Relaxed crystal structures

Nb2Co4P3 (P-62m), relaxed in r2SCAN:
{"group": "P-62m", "cell": {"a": 11.842, "c": 3.575}, "sites": [["Nb", "2c", "1/3", "2/3", 0], ["Nb", "3f", 0.4439, 0, 0], ["Nb", "3g", 0.8242, 0, 0.5], ["Co", "1a", 0, 0, 0], ["Co", "3g", 0.275, 0, 0.5], ["Co", "6j", 0.1795, 0.3698, 0], ["Co", "6k", 0.1278, 0.6434, 0.5], ["P", "3f", 0.1751, 0, 0], ["P", "3f", 0.6494, 0, 0], ["P", "6k", 0.1727, 0.4825, 0.5]]}

Co2PS3 (P21), relaxed in r2SCAN:
{"group": "P2_1", "cell": {"a": 5.414, "b": 5.465, "c": 5.506, "beta": 90.76}, "sites": [["Co", "2a", 0.0005, 0, 0.2455], ["Co", "2a", 0.496, 0.5036, 0.2489], ["P", "2a", 0.1115, 0.6172, 0.1341], ["S", "2a", 0.1115, 0.8893, 0.6377], ["S", "2a", 0.383, 0.1143, 0.1395], ["S", "2a", 0.3847, 0.3915, 0.6419]]}

MnCoP2 (Pmc21), relaxed in r2SCAN:
{"group": "Pmc2_1", "cell": {"a": 3.254, "b": 5.669, "c": 5.066}, "sites": [["Mn", "2a", 0, 0.0454, 0], ["Co", "2b", 0.5, 0.4482, 0.0018], ["P", "2a", 0, 0.3335, 0.3098], ["P", "2b", 0.5, 0.1804, 0.6899]]}

MnCoP2 (Pmn21), relaxed in r2SCAN:
{"group": "Pmn2_1", "cell": {"a": 3.224, "b": 5.103, "c": 5.672}, "sites": [["Mn", "2a", 0, 0.2464, 0.048], ["Co", "2a", 0, 0.7515, 0.9456], ["P", "2a", 0, 0.5532, 0.3225], ["P", "2a", 0, 0.0625, 0.6691]]}

LaCo5P3 (Cmcm), relaxed in r2SCAN:
{"group": "Cmcm", "cell": {"a": 3.623, "b": 11.489, "c": 11.32}, "sites": [["La", "4c", 0, 0.1638, 0.25], ["Co", "4a", 0, 0, 0], ["Co", "8f", 0, 0.1968, 0.5671], ["Co", "8f", 0, 0.45, 0.1479], ["P", "4c", 0, 0.8826, 0.25], ["P", "8f", 0, 0.3817, 0.535]]}
